Relaxed surfaces of Sc3S5Cs (C2/m)

Miller indices refer to the conventional cell with roughly a = 19.1 Å, b = 3.7 Å, c = 12.8 Å, beta = 109.5°. A slab's termination, or an adsorbate's site, needn't be the most stable one. Unless it was free, the lattice is the bulk crystal's, which may come from another functional.

A (20-1) slab (8 Cs, 40 S and 24 Sc atoms), relaxed in r2SCAN+rVV10 with the first 36 atoms held:
72
Lattice="7.502 0 0 1.8755 13.1277 0 0 0 33.6306" pbc="T T F"
S 1.875 12.464 12.845
S 5.626 12.464 12.845
Sc 3.751 10.527 13.207
Sc 7.502 10.527 13.207
S 1.875 8.879 13.605
S 5.626 8.879 13.605
Cs 1.875 5.14 13.824
Cs 5.626 5.14 13.824
S 1.875 1.72 14.933
S 5.626 1.72 14.933
Sc 0 0 15.319
Sc 3.751 0 15.319
S 3.751 11.407 15.706
S 7.502 11.407 15.706
Cs 3.751 7.988 16.815
Cs 7.502 7.988 16.815
S 3.751 4.248 17.034
S 7.502 4.248 17.034
Sc 1.875 2.601 17.432
Sc 5.626 2.601 17.432
S 3.751 0.664 17.794
S 7.502 0.664 17.794
Sc 3.751 11.949 18.243
Sc 7.502 11.949 18.243
S 1.875 10.295 18.558
S 5.626 10.295 18.558
S 1.875 6.517 19.388
S 5.626 6.517 19.388
Sc 3.751 4.77 19.632
Sc 7.502 4.77 19.632
S 1.875 3.023 19.876
S 5.626 3.023 19.876
S 3.751 12.374 20.707
S 7.502 12.374 20.707
Sc 1.875 10.72 21.022
Sc 5.626 10.72 21.022
Cs 5.627 11.352 8.283
S 1.874 7.68 8.519
S 5.628 7.698 8.533
S 1.873 4.209 8.836
S 5.629 4.215 8.836
Sc 3.746 6.129 9.026
Sc 7.507 6.124 9.031
Sc 3.751 2.601 9.689
Sc 7.502 2.568 9.659
S 1.888 0.894 9.807
S 5.614 0.895 9.806
S 3.756 10.089 10.793
S 7.497 10.089 10.793
Sc 1.875 8.392 11.004
Sc 5.627 8.356 11.054
S 3.743 6.594 11.385
S 7.51 6.596 11.389
S 3.751 2.838 12.106
S 7.502 2.833 12.079
Sc 1.874 1.141 12.339
Sc 5.628 1.141 12.339
S 3.742 8.844 21.406
S 7.511 8.843 21.406
Sc 5.626 6.958 21.828
Sc 1.876 6.892 21.91
S 3.778 5.254 22.21
S 7.474 5.255 22.21
Cs 3.744 1.537 22.27
Cs 7.51 1.543 22.266
S 1.875 11.174 23.58
S 5.627 11.159 23.574
Sc 3.729 9.449 23.809
Sc 7.524 9.448 23.809
S 1.876 7.785 24.342
S 5.626 7.846 24.329
Cs 5.625 4.788 25.087

A (112) slab (8 Cs, 40 S and 24 Sc atoms), relaxed in r2SCAN+rVV10:
72
Lattice="9.5278 0 0 -2.7398 14.6355 0 0 0 28.3851" pbc="T T F"
Cs 2.324 11.12 7.748
S 2.629 14.417 8.094
S 1.264 1.998 8.779
S -0.353 9.394 8.773
Sc 3.216 0.461 8.85
S -0.83 13.055 9.185
S 0.833 5.846 9.297
Sc -0.002 0.063 9.84
Sc -1.17 7.254 9.83
Sc 7.474 10.753 9.767
Sc -0.344 3.813 9.89
S 7.065 5.105 10.082
S 5.426 12.549 10.064
S 6.089 8.758 10.16
S 7.608 1.551 10.269
Cs 3.827 4.278 10.511
Sc 3.325 14.122 10.465
S 3.958 0.744 11.136
Cs 2.504 8.527 11.05
S 2.067 11.959 11.163
Sc -0.004 13.228 11.726
S 0.628 0.029 12.221
S -1.469 11.053 12.186
S 0.09 3.768 12.319
S -0.809 7.452 12.261
Sc 6.613 8.741 12.604
Sc 7.433 5.232 12.684
Sc 5.994 12.561 12.66
Sc 8.178 1.74 12.794
S 5.293 6.699 13.114
S 6.139 3.095 13.186
S 4.683 10.457 13.241
S 4.042 14.08 13.18
Sc 2.579 11.922 13.617
Cs 2.846 2.144 14.074
S 1.3 9.829 14.225
S 0.533 13.259 14.16
Cs 1.727 6.309 14.312
Sc -0.746 11.166 14.768
S 6.678 12.632 15.144
S 7.961 5.357 15.199
S 7.319 9.008 15.205
S 8.808 1.754 15.271
Sc 5.923 6.713 15.591
Sc 6.668 3.221 15.702
Sc 5.367 10.527 15.726
Sc 4.748 14.347 15.782
S 5.382 1.001 16.124
S 4.483 4.684 16.066
S 3.945 8.424 16.164
S 3.302 12.035 16.199
Sc 1.837 9.86 16.659
S 0.615 7.709 17.25
S -0.234 11.129 17.222
Cs -0.671 14.561 17.335
Cs 0.746 4.175 17.874
Sc -1.492 8.966 17.92
S 6.493 6.902 18.116
S 5.272 14.33 18.225
S 7.036 3.348 18.303
S 5.935 10.539 18.321
Sc 4.917 4.639 18.495
Sc 4.575 8.39 18.545
Sc 5.743 1.199 18.555
Sc 3.887 12.335 18.618
S 3.74 2.607 19.088
S 2.663 10.033 19.2
Sc 1.356 7.991 19.535
S 3.309 6.455 19.606
S 2.186 13.694 19.612
S -0.796 8.671 20.292
Cs -0.49 11.968 20.637

A (10-1) slab (8 Cs, 40 S and 24 Sc atoms), relaxed in r2SCAN+rVV10 with the first 28 atoms held:
72
Lattice="7.502 0 0 0 18.8088 0 0 0 28.4201" pbc="T T F"
Sc 0 10.323 12.168
Sc 3.751 10.323 12.168
Sc 1.875 1.343 12.288
Sc 5.626 1.343 12.288
S 0 2.989 12.69
S 3.751 2.989 12.69
S 1.875 12.211 12.735
S 5.626 12.211 12.735
Sc 0 14.054 13.181
Sc 3.751 14.054 13.181
S 1.875 15.668 13.659
S 5.626 15.668 13.659
Cs 0 6.412 14.21
Cs 3.751 6.412 14.21
S 1.875 0.597 14.654
S 5.626 0.597 14.654
S 0 9.96 14.792
S 3.751 9.96 14.792
Sc 0 2.262 15.238
Sc 3.751 2.262 15.238
Sc 1.875 11.666 15.238
Sc 5.626 11.666 15.238
S 0 13.372 15.683
S 3.751 13.372 15.683
S 1.875 3.926 15.822
S 5.626 3.926 15.822
Cs 0 16.92 16.266
Cs 3.751 16.92 16.266
Cs 5.626 13.367 8.332
S 0.005 7.455 8.824
S 3.746 7.455 8.824
S 1.875 17.241 8.807
S 5.626 17.219 8.817
Sc 0.006 0.031 9.396
Sc 3.745 0.031 9.396
Sc 1.875 8.929 9.512
Sc 5.626 8.901 9.538
S 1.875 1.728 9.725
S 5.626 1.708 9.719
S 3.762 10.743 9.781
S 7.491 10.743 9.781
Cs 5.626 4.976 10.093
Cs 1.875 5.018 10.205
S 3.754 14.75 10.817
S 7.499 14.75 10.817
Sc 1.875 16.368 11.161
Sc 5.626 16.394 11.2
S 0.003 18.241 11.808
S 3.748 18.241 11.808
S 1.875 8.609 12.03
S 5.626 8.602 12.051
S 1.875 7.661 16.813
S 5.626 7.66 16.816
Sc 0 9.279 17.353
Sc 3.751 9.279 17.353
S 1.875 11.146 17.833
S 5.626 11.153 17.836
S 3.767 1.623 17.903
S 7.486 1.623 17.903
Sc 1.875 3.292 18.131
Sc 5.626 3.328 18.122
Sc 0.008 13.131 18.115
Sc 3.743 13.131 18.115
S 1.875 14.569 18.737
S 5.626 14.601 18.727
S 0.003 4.919 19.118
S 3.748 4.919 19.118
Sc 1.875 6.807 19.092
Sc 5.626 6.812 19.096
S 0.001 8.353 19.708
S 3.75 8.353 19.708
Cs 5.626 18.019 19.754

A (310) slab (8 Cs, 40 S and 24 Sc atoms), relaxed in r2SCAN+rVV10 with the first 34 atoms held:
72
Lattice="10.905 0 0 -3.684 12.3228 0 0 0 30.4795" pbc="T T F"
S 3.493 0.971 12.815
S 5.244 7.243 12.81
S -2.042 7.283 12.808
Cs 1.444 7.663 12.786
S -0.096 1.033 12.855
S 7.231 1.147 12.911
Sc 1.618 11.781 13.646
Sc 7.128 5.583 13.659
Sc -1.952 11.707 13.673
Sc 5.286 11.744 13.659
S 7.024 10.018 14.408
Cs 1.906 3.502 14.533
S 5.392 3.882 14.511
S 9.011 3.923 14.509
S 3.446 10.133 14.464
S -0.143 10.195 14.503
Sc 5.133 8.206 15.144
Sc 7.187 2.381 15.335
Cs -0.491 7.085 15.947
S 1.558 0.392 15.976
S 8.874 0.454 16.015
S 3.309 6.664 15.971
S 6.928 6.705 15.968
S 5.296 0.569 16.071
Sc 5.192 5.004 16.82
Sc 7.018 11.129 16.833
Sc -0.317 11.202 16.807
Sc 3.35 11.166 16.82
S 5.089 9.44 17.569
S 1.511 9.554 17.625
Cs -0.029 2.924 17.693
S 3.457 3.304 17.672
S 7.075 3.344 17.669
S -2.078 9.616 17.664
Cs 6.858 4.032 7.878
S -0.932 5.208 8.341
S 5.357 1.268 9.365
S 1.701 1.476 9.424
Sc 0.005 3.328 9.419
S 7.336 7.622 9.65
S 9.059 1.714 9.818
Sc 8.967 6.076 10.546
Sc 3.564 0.03 10.55
Sc 10.863 0.043 10.605
Sc 7.093 0.126 10.605
Cs 4.013 4.072 11.204
S -2.006 10.682 11.245
S 5.315 10.762 11.187
S 1.713 10.778 11.318
S 7.336 4.394 11.355
S 0.089 4.471 11.562
Sc 7.063 8.719 11.765
Sc 9.109 2.922 12.259
Sc 3.211 7.665 18.22
Sc 5.257 1.868 18.715
S 1.326 6.116 18.918
S 4.984 6.193 19.125
S 6.923 12.132 19.162
S -0.263 12.228 19.235
Cs 8.307 6.515 19.276
S 3.321 12.148 19.292
Sc 3.353 4.511 19.933
Sc 1.456 10.544 19.874
Sc 5.227 10.461 19.875
Sc -2.149 10.557 19.929
S 3.261 8.873 20.662
S 4.984 2.965 20.829
Sc 1.41 7.259 21.061
S -0.286 9.111 21.055
S 6.963 9.319 21.114
S 2.346 5.379 22.138
Cs 5.462 6.555 22.602

A (100) slab (4 Cs, 20 S and 12 Sc atoms), relaxed in r2SCAN+rVV10:
36
Lattice="3.751 0 0 0 12.8617 0 0 0 34.2967" pbc="T T F"
S 0 0.039 8.341
Cs 1.875 3.083 8.631
Sc 1.875 12.141 9.731
S 0 10.854 11.196
S 0 4.331 11.289
S 1.875 7.635 11.322
S 1.875 1.146 11.358
Sc 0 0.045 12.749
Sc 1.875 3.476 12.736
Sc 0 6.568 12.681
Sc 1.875 9.584 12.786
S 1.875 5.469 14.141
S 1.875 11.888 14.146
S 0 2.181 14.19
S 0 8.695 14.227
Sc 1.875 1.08 15.721
Cs 0 5.966 17.039
S 0 0.057 17.053
S 1.875 3.067 17.243
Cs 1.875 10.019 17.257
Sc 0 2.044 18.575
S 1.875 0.943 20.107
S 1.875 7.29 20.069
S 0 4.097 20.151
S 0 10.516 20.156
Sc 1.875 3.079 21.548
Sc 0 6.401 21.51
Sc 1.875 9.417 21.616
Sc 0 12.509 21.56
S 0 1.978 22.938
S 0 8.35 22.975
S 1.875 11.654 23.008
S 1.875 5.131 23.101
Sc 0 3.844 24.566
Cs 0 0.041 25.665
S 1.875 3.085 25.956

A (11-2) slab (8 Cs, 40 S and 24 Sc atoms), relaxed in r2SCAN+rVV10:
72
Lattice="9.5278 0 0 3.8346 13.7583 0 0 0 28.3307" pbc="T T F"
Cs 11.547 10.238 7.067
S 4.929 12.113 7.73
S 6.458 4.817 8.003
S 4.61 8.105 8.228
S 7.675 1.234 8.311
Sc 7.162 12.877 8.703
S 9.377 12.08 9.001
Cs 3.163 4.789 9.119
S 3.877 1.415 9.217
Sc 9.538 0.078 9.422
Sc 7.957 3.563 9.37
Sc 6.537 6.865 9.387
Sc 5.156 10.084 9.454
Sc 6.084 0.493 10.16
S 7.235 9.175 10.285
S 0.652 2.286 10.411
S 8.785 5.746 10.365
S 5.852 12.627 10.749
S 12 13.237 11.397
Sc 2.751 1.186 11.533
S 6.735 2.908 11.46
S 5.395 6.33 11.512
S 3.793 9.767 11.498
Cs 9.761 10.538 12.086
S 4.852 0.156 12.421
Sc 7.49 5.344 12.455
Sc 8.783 1.751 12.553
S 3.293 3.378 12.602
Sc 5.957 8.649 12.551
Cs 2.109 6.638 12.67
Sc 4.395 11.893 12.711
Sc 5.31 2.298 13.609
S 8.106 7.527 13.56
S 1.231 0.596 13.658
S 9.405 3.972 13.66
S 6.474 10.898 13.659
S 7.435 1.247 14.67
Sc 2.003 2.921 14.722
S 6.082 4.623 14.673
S 4.674 8.079 14.671
S 12.569 11.451 14.771
Sc 6.753 7.084 15.619
S 4.02 1.842 15.729
Cs 9.039 12.34 15.66
Sc 8.058 3.468 15.777
Sc 5.19 10.329 15.779
S 2.461 5.063 15.909
Sc 13.185 13.634 15.876
Cs 10.914 8.44 16.245
Sc 4.562 4.033 16.797
S 7.354 9.211 16.833
S 5.752 12.648 16.819
S 10.105 2.311 16.871
S 8.675 5.74 16.934
S 5.295 6.351 17.582
S 6.661 2.934 17.92
S 3.913 9.803 18.046
S 11.89 13.231 17.965
Sc 10.757 4.726 18.171
Sc 7.302 5.141 18.909
Sc 5.992 8.894 18.877
Sc 4.61 12.112 18.944
Sc 8.884 1.657 18.961
S 3.436 3.804 19.113
Cs 4.15 0.43 19.212
S 11.298 6.898 19.329
Sc 3.985 6.101 19.628
S 9.165 3.986 20.02
S 6.538 10.873 20.103
S 0.855 0.402 20.327
S 6.218 6.864 20.601
Cs 9.128 8.74 21.264

A (10-1) slab (4 Cs, 20 S and 12 Sc atoms), relaxed in r2SCAN+rVV10 with the first 16 atoms held:
36
Lattice="3.751 0 0 0 18.8088 0 0 0 27.8693" pbc="T T F"
Cs 0 6.412 11.604
S 1.875 0.597 12.047
S 0 9.96 12.186
Sc 0 2.262 12.631
Sc 1.875 11.666 12.631
S 0 13.372 13.077
S 1.875 3.926 13.216
Cs 0 16.92 13.659
S 1.875 7.664 14.21
Sc 0 9.278 14.689
S 1.875 11.121 15.134
S 0 1.534 15.18
Sc 1.875 3.18 15.582
Sc 0 13.009 15.701
S 0 5.068 16.149
S 1.875 14.655 16.103
S 0 15.042 8.163
Sc 1.875 16.611 8.783
S 0 18.457 8.768
S 1.875 8.838 9.17
Sc 0 10.247 9.718
Sc 1.875 1.297 9.751
S 0 2.91 10.099
S 1.875 12.247 10.079
Sc 0 14.112 10.467
S 1.875 15.714 11.065
Sc 1.875 6.885 16.652
S 0 8.537 17.062
Cs 1.875 18.276 17.765
S 1.875 2.807 18.225
S 0 12.473 18.19
Sc 0 4.477 18.55
Sc 1.875 14.31 18.552
S 1.875 6.143 19.098
S 0 15.771 19.25
Cs 1.875 9.893 19.434

A (20-3) slab (6 Cs, 30 S and 18 Sc atoms), relaxed in r2SCAN+rVV10 with the first 21 atoms held:
54
Lattice="3.751 0 0 1.8755 26.6407 0 0 0 29.7574" pbc="T T F"
S 3.751 8.443 12.44
S 1.875 14.259 12.626
S 3.751 20.449 13.067
Sc 1.875 10.004 13.26
S 1.875 26.199 13.452
S 1.875 5.748 13.893
S 3.751 11.565 14.079
Sc 1.875 1.071 14.216
S 1.875 17.676 14.44
Sc 3.751 7.212 14.724
S 3.751 2.782 15.195
Cs 3.751 23.441 15.322
Cs 3.751 14.889 15.448
Sc 3.751 19.165 15.385
S 1.875 8.908 15.575
Sc 1.875 4.477 16.046
S 1.875 20.654 16.33
Sc 3.751 10.618 16.554
S 1.875 0.124 16.691
S 3.751 5.941 16.877
S 1.875 12.131 17.317
S 1.875 16.953 8.248
Sc 3.751 18.36 9.146
S 1.875 7.939 9.3
S 3.751 14.031 9.584
S 1.875 19.967 9.866
Sc 3.751 9.266 10.1
S 3.751 25.931 10.15
Sc 1.875 15.522 10.306
S 1.875 11.065 10.911
Cs 1.875 23.123 10.921
Cs 3.751 5.164 10.958
Sc 3.751 0.54 11.165
S 3.751 17.22 11.363
Sc 3.751 12.874 11.728
S 1.875 2.228 11.994
Sc 1.875 18.953 12.204
Sc 3.751 1.643 17.475
S 3.751 17.92 17.907
S 1.875 24.052 18.149
S 1.875 3.234 18.28
Sc 1.875 19.536 18.438
S 3.751 9.511 18.86
Sc 3.751 25.497 19.069
Sc 1.875 11.192 19.609
Cs 1.875 15.119 19.562
Cs 1.875 6.617 19.722
S 3.751 20.881 19.775
S 3.751 0.573 19.881
Sc 1.875 22.707 20.182
Sc 1.875 2.466 20.621
S 3.751 12.519 20.595
S 3.751 24.079 21.133
S 3.751 3.741 21.461
